Relaxed structures from a DFT study of B at the coincidence interface of Mo(110) with N-terminated TiN(111)

They can include metastable forms and reference structures, such as a clean host or a free molecule. Learned potentials proposed many of the starting structures, and made any amorphous part.

A periodic cell (BMo83N52Ti39), relaxed in r2SCAN with the first 40 atoms held:
175
Lattice="7.2762 2.5725 0 -1.819 12.8626 0 -0.2757 -3.5504 21.373" pbc="T T T"
Ti 0.015 -1.74 17.378
Ti 2.944 -1.738 17.407
Ti 1.447 0.794 17.412
Ti 4.363 0.821 17.388
Ti 2.827 3.326 17.446
Ti 5.783 3.336 17.439
Ti 4.052 11.103 17.44
Ti -0.108 3.313 17.484
Ti 4.223 5.902 17.507
Ti -0.28 8.522 17.497
Ti 1.272 5.947 17.57
Ti 2.655 8.497 17.606
Ti 5.615 8.504 17.551
N -0.018 -0.075 18.58
N 2.939 -0.001 18.638
N 1.364 2.379 18.619
N 4.292 2.438 18.578
N 1.493 -2.5 18.743
N 5.896 0.07 18.739
N 2.763 4.922 18.721
N 5.657 4.893 18.734
N -0.099 4.889 18.769
N 4.308 7.502 18.804
N 2.532 10.395 18.79
N 5.403 10.395 18.83
N 1.118 7.726 18.938
Mo 1.327 3.854 20.045
Mo 0.167 -1.526 20.117
Mo 2.932 -1.48 20.129
Mo 4.039 3.883 20.07
Mo 5.771 6.43 20.092
Mo 2.882 6.502 20.074
Mo -0.609 1.146 20.228
Mo 2.06 1.147 20.243
Mo 4.737 1.131 20.185
Mo -0.511 8.806 20.2
Mo 3.935 11.397 20.162
Mo 0.17 6.25 20.304
Mo 4.79 8.903 20.287
Mo 2.164 9.014 20.381
Mo 1.479 3.45 1.003
Mo 4.194 3.453 1.03
Mo 6.916 3.453 1.042
Mo 6.01 6.044 0.965
Mo 0.543 6.066 0.996
Mo 3.264 6.064 0.965
Mo 2.381 8.63 1.013
Mo 5.091 8.649 1.008
Mo 2.352 0.899 1.073
Mo -0.368 8.603 1.095
Mo -1.277 11.197 1.11
Mo 1.457 11.177 1.12
Mo 4.188 11.172 1.099
Mo 3.279 13.783 1.141
Mo -0.334 4.768 3.24
Mo 2.383 4.771 3.236
Mo 0.535 2.203 3.267
Mo 3.258 2.203 3.285
Mo 5.996 2.2 3.291
Mo 5.093 4.77 3.257
Mo 1.49 7.335 3.265
Mo 4.216 7.34 3.25
Mo 0.554 9.901 3.304
Mo 3.293 9.902 3.292
Mo 6.026 9.903 3.274
Mo -0.373 12.482 3.296
Mo 2.358 12.481 3.31
Mo 5.095 12.477 3.321
Mo 2.375 0.911 5.495
Mo 1.486 3.491 5.484
Mo 4.208 3.492 5.47
Mo 6.931 3.49 5.482
Mo 0.59 6.078 5.451
Mo 3.308 6.056 5.479
Mo 6.038 6.066 5.481
Mo -0.358 8.625 5.504
Mo 2.369 8.637 5.476
Mo 5.125 8.634 5.473
Mo -1.272 11.181 5.496
Mo 1.45 11.187 5.498
Mo 4.183 11.19 5.503
Mo 3.277 13.761 5.501
Mo 1.416 -0.424 7.708
Mo 5.998 2.147 7.689
Mo 0.677 2.197 7.745
Mo 3.312 2.196 7.717
Mo -0.191 4.842 7.669
Mo 2.511 4.823 7.715
Mo 5.246 4.795 7.723
Mo -1.246 7.341 7.74
Mo 1.484 7.363 7.733
Mo 4.129 7.46 7.664
Mo 2.304 12.442 7.738
Mo 0.513 9.874 7.757
Mo 3.255 9.922 7.752
Mo 5.04 12.443 7.757
B 5.612 6.595 8.857
Mo 1.191 5.879 10.048
Mo 2.649 8.446 10.026
Mo -0.217 8.462 10.039
Mo 5.537 8.486 10.018
Mo 4.18 11.031 10.023
Mo -1.603 11.078 10.03
Mo 1.296 11.055 10.017
Mo 1.552 0.721 10.071
Mo 4.554 0.779 10.055
Mo -0.085 3.25 10.105
Mo 2.806 3.305 10.063
Mo 5.804 3.277 10.055
Mo 4.041 5.884 10.087
N 3.034 -0.065 11.296
N 0.036 -0.042 11.3
N 4.321 2.536 11.313
N -0.238 5.057 11.348
N 5.654 5.083 11.34
N 1.224 7.604 11.347
N 4.124 7.623 11.344
N -0.199 10.197 11.314
N 2.699 10.178 11.323
N 5.602 10.186 11.349
N 4.162 12.776 11.297
N 1.401 2.483 11.375
N 2.67 5.046 11.387
Ti 1.511 -0.929 12.524
Ti 5.839 1.65 12.52
Ti 2.633 11.922 12.537
Ti -0.078 1.659 12.578
Ti 2.878 1.669 12.552
Ti 1.306 4.221 12.612
Ti 4.252 4.227 12.596
Ti -0.207 6.758 12.617
Ti 2.711 6.773 12.623
Ti 5.644 6.774 12.614
Ti -1.708 9.332 12.563
Ti 1.22 9.338 12.598
Ti 4.138 9.339 12.612
N 0.059 -1.799 13.735
N 1.449 0.772 13.734
N 4.396 0.777 13.729
N 5.767 3.349 13.745
N -0.134 3.353 13.794
N 2.819 3.351 13.78
N 1.259 5.927 13.824
N 4.197 5.929 13.809
N -0.242 8.481 13.798
N 2.682 8.483 13.817
N 5.608 8.493 13.819
N 1.175 11.058 13.754
N 4.106 11.054 13.778
Ti -0.002 -0.08 14.979
Ti 2.949 -0.096 14.987
Ti 5.875 -0.096 15
Ti 1.371 2.473 14.991
Ti 4.335 2.489 14.989
Ti 2.752 5.05 15.033
Ti 5.699 5.053 15.009
Ti -0.287 10.197 15.025
Ti -0.185 5.046 15.073
Ti 1.231 7.628 15.097
Ti 4.158 7.63 15.09
Ti 2.65 10.192 15.052
Ti 5.586 10.201 15.073
N 1.48 -0.926 16.186
N 4.419 -0.928 16.217
N -0.073 1.629 16.213
N 2.878 1.636 16.184
N 5.82 1.641 16.18
N 4.262 4.2 16.242
N 1.313 4.204 16.286
N -0.212 6.769 16.34
N 2.718 6.77 16.343
N 5.654 6.768 16.309
N 1.201 9.347 16.301
N 4.122 9.341 16.336
N -1.741 9.355 16.25

A periodic cell (BMo83N52Ti39), relaxed in r2SCAN with the first 40 atoms held:
175
Lattice="7.2762 2.5725 0 -1.819 12.8626 0 -0.2757 -3.5504 21.373" pbc="T T T"
Ti 0.015 -1.74 17.378
Ti 2.944 -1.738 17.407
Ti 1.447 0.794 17.412
Ti 4.363 0.821 17.388
Ti 2.827 3.326 17.446
Ti 5.783 3.336 17.439
Ti 4.052 11.103 17.44
Ti -0.108 3.313 17.484
Ti 4.223 5.902 17.507
Ti -0.28 8.522 17.497
Ti 1.272 5.947 17.57
Ti 2.655 8.497 17.606
Ti 5.615 8.504 17.551
N -0.018 -0.075 18.58
N 2.939 -0.001 18.638
N 1.364 2.379 18.619
N 4.292 2.438 18.578
N 1.493 -2.5 18.743
N 5.896 0.07 18.739
N 2.763 4.922 18.721
N 5.657 4.893 18.734
N -0.099 4.889 18.769
N 4.308 7.502 18.804
N 2.532 10.395 18.79
N 5.403 10.395 18.83
N 1.118 7.726 18.938
Mo 1.327 3.854 20.045
Mo 0.167 -1.526 20.117
Mo 2.932 -1.48 20.129
Mo 4.039 3.883 20.07
Mo 5.771 6.43 20.092
Mo 2.882 6.502 20.074
Mo -0.609 1.146 20.228
Mo 2.06 1.147 20.243
Mo 4.737 1.131 20.185
Mo -0.511 8.806 20.2
Mo 3.935 11.397 20.162
Mo 0.17 6.25 20.304
Mo 4.79 8.903 20.287
Mo 2.164 9.014 20.381
Mo 1.469 3.451 1.003
Mo 4.181 3.457 1.031
Mo 6.904 3.454 1.042
Mo 6 6.045 0.965
Mo 0.532 6.067 1
Mo 3.254 6.066 0.964
Mo 2.371 8.63 1.013
Mo 5.081 8.648 1.005
Mo 2.34 0.9 1.073
Mo -0.379 8.604 1.097
Mo -1.29 11.198 1.111
Mo 1.444 11.18 1.117
Mo 4.175 11.171 1.103
Mo 3.265 13.787 1.138
Mo -0.357 4.765 3.239
Mo 2.36 4.771 3.245
Mo 4.199 7.335 3.248
Mo 0.512 2.205 3.269
Mo 3.236 2.201 3.284
Mo 5.969 2.204 3.291
Mo 5.069 4.773 3.26
Mo 1.47 7.334 3.268
Mo 0.534 9.9 3.304
Mo 3.272 9.905 3.285
Mo 6.006 9.898 3.28
Mo -0.398 12.485 3.294
Mo 2.334 12.483 3.311
Mo 5.069 12.48 3.315
Mo 2.34 0.909 5.496
Mo 1.452 3.489 5.477
Mo 4.174 3.499 5.479
Mo 6.897 3.49 5.485
Mo 0.545 6.045 5.473
Mo 3.28 6.063 5.485
Mo 6.008 6.06 5.498
Mo -0.405 8.639 5.478
Mo 2.359 8.628 5.478
Mo 5.098 8.639 5.462
Mo -1.312 11.19 5.491
Mo 1.415 11.191 5.497
Mo 4.149 11.193 5.501
Mo 3.245 13.758 5.497
Mo 1.316 7.468 7.648
Mo 1.362 -0.415 7.719
Mo 0.593 2.223 7.738
Mo 3.261 2.163 7.697
Mo 5.946 2.159 7.694
Mo -0.27 4.82 7.714
Mo 2.481 4.806 7.73
Mo 5.212 4.787 7.745
Mo -1.314 7.34 7.742
Mo 4.281 7.386 7.706
Mo 3.231 9.9 7.743
Mo 2.266 12.44 7.745
Mo 0.453 9.92 7.752
Mo 4.997 12.439 7.752
B 2.746 6.603 8.868
Mo 4.575 0.784 10.048
Mo 2.831 3.282 10.05
Mo -0.238 8.45 10.021
Mo 5.571 8.438 10.046
Mo 2.648 8.486 10.021
Mo 1.296 11.039 10.017
Mo 4.175 11.033 10.03
Mo -1.592 11.061 10.013
Mo 1.597 0.751 10.07
Mo -0.13 3.306 10.068
Mo 5.851 3.272 10.076
Mo 4.279 5.795 10.11
Mo 1.138 5.866 10.064
N 0.081 -0.057 11.297
N 3.055 -0.074 11.293
N 1.374 2.523 11.329
N 4.345 2.534 11.31
N 2.725 5.068 11.347
N 1.22 7.608 11.338
N 4.134 7.609 11.347
N -0.197 10.185 11.313
N 2.705 10.187 11.342
N 5.604 10.169 11.339
N 4.174 12.774 11.297
N -0.239 5.034 11.385
N 5.752 5.038 11.393
Ti 1.527 -0.929 12.527
Ti 5.855 1.647 12.519
Ti 2.902 1.664 12.541
Ti 2.649 11.909 12.537
Ti -0.059 1.667 12.573
Ti 1.323 4.215 12.608
Ti 4.265 4.223 12.595
Ti -0.203 6.762 12.62
Ti 2.729 6.769 12.617
Ti 5.661 6.776 12.627
Ti -1.702 9.333 12.574
Ti 1.222 9.335 12.6
Ti 4.154 9.326 12.61
N 0.07 -1.801 13.735
N 1.465 0.772 13.731
N 4.405 0.776 13.723
N 5.787 3.343 13.747
N -0.114 3.352 13.803
N 2.829 3.352 13.769
N 1.272 5.924 13.816
N 4.209 5.922 13.811
N -0.234 8.477 13.801
N 2.69 8.481 13.814
N 5.615 8.488 13.825
N 1.184 11.056 13.758
N 4.112 11.051 13.779
Ti 0.013 -0.089 14.982
Ti 2.953 -0.093 14.985
Ti 5.881 -0.094 15.002
Ti 1.39 2.474 14.991
Ti 4.337 2.49 14.985
Ti 2.763 5.049 15.035
Ti 5.713 5.046 15.012
Ti -0.281 10.193 15.025
Ti 2.656 10.192 15.049
Ti -0.175 5.048 15.07
Ti 1.239 7.624 15.097
Ti 4.162 7.624 15.093
Ti 5.589 10.199 15.07
N 1.488 -0.929 16.187
N 4.422 -0.929 16.217
N -0.064 1.628 16.211
N 2.884 1.635 16.186
N 5.823 1.643 16.178
N 4.268 4.2 16.242
N -1.739 9.354 16.25
N 1.317 4.202 16.285
N -0.21 6.768 16.34
N 2.719 6.77 16.344
N 5.66 6.768 16.309
N 1.205 9.345 16.301
N 4.126 9.339 16.337

A slab (BMo83N52Ti39), relaxed in r2SCAN with the first 40 atoms held:
175
Lattice="7.2762 2.5725 0 -1.819 12.8626 0 0 0 32.88" pbc="T T F"
Ti 1.447 0.794 12.41
Ti 2.827 3.326 12.444
Ti 5.783 3.336 12.438
Ti 1.125 11.125 12.406
Ti 4.052 11.103 12.439
Ti 2.544 13.684 12.387
Ti 5.472 13.695 12.376
Ti -0.108 3.313 12.483
Ti 4.223 5.902 12.506
Ti -0.28 8.522 12.495
Ti 5.615 8.504 12.55
Ti 1.272 5.947 12.568
Ti 2.655 8.497 12.605
N 1.364 2.379 13.618
N 4.292 2.438 13.577
N 1.12 12.862 13.637
N 5.439 15.36 13.578
N 2.763 4.922 13.72
N 5.657 4.893 13.733
N -0.326 10.363 13.742
N 4.077 12.933 13.737
N -0.099 4.889 13.768
N 4.308 7.502 13.803
N 2.532 10.395 13.789
N 5.403 10.395 13.829
N 1.118 7.726 13.937
Mo 1.327 3.854 15.044
Mo 4.039 3.883 15.068
Mo 5.771 6.43 15.09
Mo 2.882 6.502 15.072
Mo 1.113 11.383 15.127
Mo 5.624 13.909 15.115
Mo 2.06 1.147 15.241
Mo 6.667 3.719 15.226
Mo -0.511 8.806 15.199
Mo 3.935 11.397 15.161
Mo 2.918 13.994 15.183
Mo 0.17 6.25 15.302
Mo 4.79 8.903 15.285
Mo 2.164 9.014 15.379
B 1.278 5.946 6.211
N 4.285 2.556 6.494
N 5.684 5.126 6.507
N 0.033 5.199 6.516
N 2.554 5.227 6.49
N 1.259 7.393 6.521
N -0.283 10.166 6.515
N 2.621 10.159 6.53
N 1.089 12.771 6.494
N 4.021 12.773 6.513
N 5.424 15.352 6.494
N 1.359 2.513 6.567
N 4.209 7.643 6.633
N 5.592 10.199 6.623
Ti 4.197 4.248 7.234
Ti -0.127 1.588 7.309
Ti 2.848 1.594 7.308
Ti 5.729 6.813 7.313
Ti 1.159 9.29 7.281
Ti -0.38 11.896 7.295
Ti 2.543 11.899 7.308
Ti 3.936 14.491 7.282
Ti 4.094 9.389 7.412
Ti 5.478 11.951 7.351
Ti 1.328 4.053 7.558
Ti -0.342 6.861 7.625
Ti 2.86 6.86 7.64
N 1.426 0.783 8.786
N -0.124 3.386 8.839
N 2.823 3.396 8.811
N 5.753 3.387 8.77
N 4.234 5.941 8.848
N 1.155 11.036 8.801
N 5.492 13.625 8.788
N 2.539 13.652 8.771
N -0.225 8.482 8.867
N 2.695 8.492 8.879
N 5.648 8.498 8.907
N 4.082 11.052 8.851
N 1.303 5.944 9.003
Ti 1.376 2.442 10.006
Ti 4.311 2.495 9.952
Ti 5.705 5.067 9.979
Ti -0.306 10.19 9.99
Ti 2.634 10.195 10.025
Ti 1.099 12.761 9.954
Ti 4.023 12.779 9.976
Ti 5.434 15.342 9.952
Ti -0.148 5.082 10.119
Ti 2.765 5.072 10.071
Ti 4.214 7.665 10.142
Ti 5.575 10.218 10.108
Ti 1.256 7.628 10.158
N -0.071 1.626 11.199
N 2.879 1.631 11.175
N 4.279 4.201 11.229
N -0.351 11.933 11.17
N 2.585 11.936 11.203
N 5.521 11.944 11.248
N 3.989 14.504 11.162
N 1.334 4.198 11.287
N 5.679 6.765 11.313
N 1.193 9.368 11.301
N 4.111 9.363 11.347
N -0.214 6.786 11.354
N 2.742 6.782 11.355
Mo 2.983 2.509 17.337
Mo 5.731 2.491 17.341
Mo 0.26 2.515 17.374
Mo 2.101 5.077 17.389
Mo 4.809 5.095 17.382
Mo -0.621 12.759 17.374
Mo 2.096 12.766 17.408
Mo 4.817 12.765 17.418
Mo -0.643 5.052 17.468
Mo 1.178 7.626 17.495
Mo 3.91 7.622 17.484
Mo 0.257 10.21 17.453
Mo 3.002 10.232 17.52
Mo 5.721 10.219 17.493
Mo 2.087 1.214 19.627
Mo 1.205 3.778 19.638
Mo 3.927 3.782 19.626
Mo 6.646 3.784 19.618
Mo 2.981 14.077 19.646
Mo 0.279 6.344 19.682
Mo 3.013 6.348 19.664
Mo 5.744 6.343 19.655
Mo -0.655 8.923 19.678
Mo 2.083 8.928 19.695
Mo 4.821 8.918 19.697
Mo -1.575 11.509 19.652
Mo 1.149 11.506 19.663
Mo 3.886 11.509 19.679
Mo 0.266 2.495 21.862
Mo 2.989 2.499 21.877
Mo 5.715 2.493 21.882
Mo -0.631 5.066 21.89
Mo 2.099 5.057 21.887
Mo 4.82 5.066 21.866
Mo 1.187 7.639 21.895
Mo 3.916 7.639 21.898
Mo 0.273 10.229 21.883
Mo 3.001 10.219 21.888
Mo 5.729 10.227 21.902
Mo -0.647 12.798 21.865
Mo 2.091 12.815 21.882
Mo 4.821 12.801 21.886
Mo 2.111 1.199 24.104
Mo 1.2 3.79 24.111
Mo 3.945 3.776 24.126
Mo 6.648 3.803 24.051
Mo 0.277 6.359 24.139
Mo 3.011 6.359 24.14
Mo 5.753 6.359 24.149
Mo -0.653 8.929 24.116
Mo 4.816 8.929 24.144
Mo -1.571 11.536 24.12
Mo 1.166 11.498 24.061
Mo 3.873 11.524 24.134
Mo 2.999 14.081 24.146
Mo 2.073 8.933 24.155
Mo 0.367 2.45 26.23
Mo 3.076 2.589 26.189
Mo 2.122 5.079 26.235
Mo 4.886 5.067 26.211
Mo 2.937 10.232 26.214
Mo 5.704 10.216 26.235
Mo 0.178 10.271 26.235
Mo 4.751 12.7 26.2
Mo -0.624 5.064 26.26
Mo 3.917 7.646 26.258
Mo 1.179 7.657 26.258
Mo 0.608 12.771 26.402
Mo 5.374 15.394 26.405

A slab (BMo83N52Ti39), relaxed in r2SCAN with the first 40 atoms held:
175
Lattice="7.2762 2.5725 0 -1.819 12.8626 0 0 0 32.88" pbc="T T F"
Ti 1.447 0.794 12.41
Ti 2.827 3.326 12.444
Ti 5.783 3.336 12.438
Ti 1.125 11.125 12.406
Ti 4.052 11.103 12.439
Ti 2.544 13.684 12.387
Ti 5.472 13.695 12.376
Ti -0.108 3.313 12.483
Ti 4.223 5.902 12.506
Ti -0.28 8.522 12.495
Ti 5.615 8.504 12.55
Ti 1.272 5.947 12.568
Ti 2.655 8.497 12.605
N 1.364 2.379 13.618
N 4.292 2.438 13.577
N 1.12 12.862 13.637
N 5.439 15.36 13.578
N 2.763 4.922 13.72
N 5.657 4.893 13.733
N -0.326 10.363 13.742
N 4.077 12.933 13.737
N -0.099 4.889 13.768
N 4.308 7.502 13.803
N 2.532 10.395 13.789
N 5.403 10.395 13.829
N 1.118 7.726 13.937
Mo 1.327 3.854 15.044
Mo 4.039 3.883 15.068
Mo 5.771 6.43 15.09
Mo 2.882 6.502 15.072
Mo 1.113 11.383 15.127
Mo 5.624 13.909 15.115
Mo 2.06 1.147 15.241
Mo 6.667 3.719 15.226
Mo -0.511 8.806 15.199
Mo 3.935 11.397 15.161
Mo 2.918 13.994 15.183
Mo 0.17 6.25 15.302
Mo 4.79 8.903 15.285
Mo 2.164 9.014 15.379
N 1.363 2.516 6.519
N 4.303 2.508 6.507
N 5.698 5.094 6.538
N -0.303 10.194 6.533
N 1.09 12.778 6.503
N 4.032 12.771 6.515
N 5.425 15.36 6.5
N -0.176 5.085 6.577
N 2.76 5.092 6.558
N 1.231 7.635 6.587
N 4.165 7.645 6.587
N 2.636 10.193 6.555
N 5.572 10.198 6.574
Ti -0.105 1.63 7.283
Ti 2.834 1.625 7.273
Ti 1.299 4.21 7.331
Ti 4.235 4.208 7.304
Ti -0.384 11.911 7.28
Ti 2.557 11.912 7.297
Ti 5.498 11.915 7.321
Ti 3.953 14.485 7.274
Ti -0.235 6.782 7.384
Ti 2.702 6.784 7.379
Ti 5.639 6.787 7.36
Ti 1.163 9.346 7.35
Ti 4.104 9.35 7.372
N 1.431 0.797 8.807
N 2.82 3.378 8.849
N 5.766 3.375 8.823
N 1.159 11.055 8.845
N 2.554 13.647 8.806
N 5.497 13.635 8.82
N -0.118 3.372 8.877
N 1.287 5.933 8.917
N 4.218 5.938 8.902
N -0.246 8.485 8.899
N 2.691 8.492 8.92
N 5.625 8.498 8.921
N 4.093 11.053 8.873
Ti 1.372 2.464 9.946
Ti 5.439 15.339 9.95
Ti 4.321 2.474 9.951
Ti 5.706 5.049 9.968
Ti 2.761 5.055 10.001
Ti -0.303 10.201 9.984
Ti 2.642 10.196 10.017
Ti 5.591 10.205 10.05
Ti 1.105 12.769 9.954
Ti 4.034 12.773 9.964
Ti -0.167 5.067 10.06
Ti 1.248 7.635 10.095
Ti 4.177 7.643 10.088
N -0.066 1.634 11.197
N 2.874 1.64 11.173
N 4.273 4.204 11.227
N -0.345 11.935 11.176
N 2.589 11.936 11.207
N 5.526 11.936 11.243
N 3.993 14.505 11.169
N 1.329 4.204 11.272
N -0.211 6.778 11.333
N 2.729 6.773 11.337
N 5.67 6.769 11.3
N 1.194 9.359 11.295
N 4.12 9.353 11.33
Mo 2.981 2.509 17.339
Mo 5.729 2.49 17.341
Mo 0.261 2.513 17.376
Mo 2.098 5.074 17.389
Mo 4.807 5.092 17.383
Mo -0.625 12.756 17.374
Mo 2.093 12.76 17.408
Mo 4.814 12.759 17.419
Mo -0.647 5.049 17.471
Mo 1.178 7.624 17.498
Mo 3.91 7.616 17.483
Mo 0.253 10.207 17.454
Mo 2.999 10.226 17.516
Mo 5.719 10.213 17.491
Mo 2.081 1.209 19.625
Mo 1.196 3.771 19.639
Mo 3.919 3.772 19.623
Mo 6.638 3.778 19.619
Mo -1.579 11.5 19.645
Mo 2.973 14.069 19.634
Mo 0.274 6.337 19.683
Mo 3.008 6.338 19.67
Mo 5.739 6.334 19.659
Mo -0.655 8.919 19.679
Mo 2.08 8.918 19.692
Mo 4.816 8.915 19.702
Mo 1.146 11.497 19.657
Mo 3.886 11.5 19.677
Mo 0.269 2.485 21.873
Mo 2.992 2.492 21.876
Mo 5.717 2.494 21.868
Mo 2.098 5.046 21.89
Mo -0.634 5.052 21.895
Mo 4.821 5.053 21.878
Mo 1.177 7.631 21.897
Mo 3.909 7.628 21.897
Mo 0.258 10.217 21.893
Mo 2.984 10.214 21.901
Mo 5.722 10.209 21.898
Mo -0.647 12.793 21.866
Mo 2.074 12.793 21.877
Mo 4.798 12.784 21.873
Mo 2.075 1.206 24.119
Mo 1.171 3.766 24.127
Mo 6.626 3.76 24.11
Mo 0.268 6.349 24.137
Mo 2.991 6.342 24.123
Mo 5.722 6.341 24.144
Mo -0.651 8.922 24.136
Mo 2.09 8.922 24.144
Mo 4.813 8.921 24.146
Mo -1.559 11.503 24.085
Mo 1.17 11.514 24.139
Mo 3.902 11.506 24.132
Mo 2.998 14.078 24.114
Mo 3.924 3.753 24.151
B 6.115 2.211 25.787
Mo 0.302 2.478 26.241
Mo 2.934 2.483 26.215
Mo -0.621 5.059 26.25
Mo 4.783 5.086 26.215
Mo 0.246 10.232 26.227
Mo -0.723 12.763 26.229
Mo 2.063 12.781 26.227
Mo 4.797 12.865 26.225
Mo 2.09 5.058 26.252
Mo 1.195 7.634 26.253
Mo 3.915 7.618 26.259
Mo 2.996 10.23 26.261
Mo 5.702 10.211 26.253

A slab (BMo83N52Ti39), relaxed in r2SCAN with the first 40 atoms held:
175
Lattice="7.2762 2.5725 0 -1.819 12.8626 0 0 0 32.88" pbc="T T F"
Ti 1.447 0.794 12.41
Ti 2.827 3.326 12.444
Ti 5.783 3.336 12.438
Ti 1.125 11.125 12.406
Ti 4.052 11.103 12.439
Ti 2.544 13.684 12.387
Ti 5.472 13.695 12.376
Ti -0.108 3.313 12.483
Ti 4.223 5.902 12.506
Ti -0.28 8.522 12.495
Ti 5.615 8.504 12.55
Ti 1.272 5.947 12.568
Ti 2.655 8.497 12.605
N 1.364 2.379 13.618
N 4.292 2.438 13.577
N 1.12 12.862 13.637
N 5.439 15.36 13.578
N 2.763 4.922 13.72
N 5.657 4.893 13.733
N -0.326 10.363 13.742
N 4.077 12.933 13.737
N -0.099 4.889 13.768
N 4.308 7.502 13.803
N 2.532 10.395 13.789
N 5.403 10.395 13.829
N 1.118 7.726 13.937
Mo 1.327 3.854 15.044
Mo 4.039 3.883 15.068
Mo 5.771 6.43 15.09
Mo 2.882 6.502 15.072
Mo 1.113 11.383 15.127
Mo 5.624 13.909 15.115
Mo 2.06 1.147 15.241
Mo 6.667 3.719 15.226
Mo -0.511 8.806 15.199
Mo 3.935 11.397 15.161
Mo 2.918 13.994 15.183
Mo 0.17 6.25 15.302
Mo 4.79 8.903 15.285
Mo 2.164 9.014 15.379
N 1.363 2.516 6.519
N 4.303 2.508 6.507
N 5.698 5.094 6.538
N -0.303 10.194 6.533
N 1.09 12.778 6.503
N 4.032 12.771 6.515
N 5.425 15.36 6.5
N -0.176 5.085 6.577
N 2.76 5.092 6.558
N 1.23 7.635 6.588
N 4.165 7.645 6.587
N 2.635 10.193 6.556
N 5.572 10.198 6.574
Ti -0.105 1.63 7.283
Ti 2.834 1.625 7.273
Ti 1.299 4.21 7.331
Ti 4.235 4.208 7.304
Ti -0.384 11.911 7.28
Ti 2.557 11.912 7.297
Ti 5.498 11.915 7.321
Ti 3.952 14.485 7.273
Ti -0.235 6.782 7.385
Ti 2.702 6.784 7.379
Ti 5.639 6.787 7.36
Ti 1.163 9.346 7.35
Ti 4.104 9.35 7.372
N 1.432 0.797 8.808
N 2.82 3.378 8.849
N 5.766 3.375 8.823
N 1.159 11.055 8.845
N 2.554 13.647 8.806
N 5.497 13.635 8.82
N -0.118 3.372 8.877
N 1.287 5.933 8.917
N 4.218 5.938 8.901
N -0.246 8.486 8.899
N 2.691 8.491 8.92
N 5.625 8.498 8.921
N 4.093 11.053 8.874
Ti 1.373 2.464 9.946
Ti 5.44 15.34 9.949
Ti 4.321 2.474 9.951
Ti 5.705 5.048 9.969
Ti 2.761 5.055 10.002
Ti -0.303 10.2 9.984
Ti 2.643 10.196 10.018
Ti 5.591 10.205 10.05
Ti 1.105 12.768 9.954
Ti 4.035 12.773 9.964
Ti -0.167 5.066 10.06
Ti 1.249 7.634 10.095
Ti 4.177 7.643 10.088
N -0.066 1.634 11.197
N 2.874 1.64 11.173
N 4.272 4.204 11.227
N -0.345 11.934 11.176
N 2.589 11.936 11.208
N 5.525 11.936 11.243
N 3.993 14.505 11.169
N 1.329 4.203 11.272
N -0.211 6.778 11.333
N 2.729 6.773 11.337
N 5.67 6.769 11.3
N 1.194 9.359 11.295
N 4.12 9.353 11.33
Mo 2.98 2.507 17.342
Mo 5.728 2.488 17.338
Mo 0.261 2.51 17.371
Mo 2.1 5.074 17.386
Mo 4.807 5.091 17.383
Mo -0.625 12.752 17.378
Mo 2.093 12.758 17.407
Mo 4.815 12.758 17.422
Mo -0.648 5.046 17.473
Mo 1.176 7.622 17.5
Mo 3.908 7.617 17.479
Mo 0.252 10.203 17.451
Mo 2.997 10.228 17.52
Mo 5.717 10.212 17.49
Mo 2.08 1.201 19.62
Mo 1.194 3.764 19.642
Mo 3.92 3.768 19.622
Mo 6.638 3.771 19.625
Mo 5.737 6.335 19.647
Mo -1.582 11.493 19.643
Mo 2.974 14.066 19.636
Mo 0.272 6.335 19.68
Mo 3.007 6.334 19.67
Mo -0.656 8.917 19.683
Mo 2.076 8.916 19.695
Mo 4.812 8.913 19.699
Mo 1.144 11.498 19.668
Mo 3.884 11.497 19.677
Mo 0.263 2.472 21.861
Mo 2.995 2.484 21.867
Mo 5.718 2.486 21.877
Mo -0.639 5.047 21.893
Mo 4.819 5.049 21.874
Mo 2.097 5.052 21.871
Mo 1.174 7.626 21.899
Mo 3.91 7.622 21.897
Mo 0.254 10.213 21.895
Mo 2.984 10.208 21.901
Mo 5.719 10.205 21.897
Mo -0.653 12.781 21.878
Mo 2.073 12.788 21.881
Mo 4.797 12.79 21.894
Mo 2.085 1.213 24.11
Mo 1.177 3.76 24.086
Mo 3.894 3.757 24.119
Mo 6.635 3.767 24.12
Mo 0.27 6.339 24.137
Mo 2.991 6.329 24.131
Mo 5.723 6.32 24.139
Mo -0.65 8.913 24.136
Mo 2.082 8.913 24.146
Mo 4.805 8.911 24.145
Mo -1.554 11.498 24.126
Mo 1.172 11.494 24.145
Mo 3.902 11.493 24.124
Mo 2.969 14.083 24.148
B 2.595 2.761 25.79
Mo 0.341 2.5 26.232
Mo 5.781 2.49 26.216
Mo -0.628 5.03 26.229
Mo 2.095 4.969 26.226
Mo 4.832 5.055 26.227
Mo 0.239 10.204 26.247
Mo -0.683 12.789 26.242
Mo 2.111 12.75 26.217
Mo 4.804 12.778 26.25
Mo 1.192 7.625 26.254
Mo 3.898 7.604 26.261
Mo 2.98 10.218 26.259
Mo 5.7 10.202 26.253
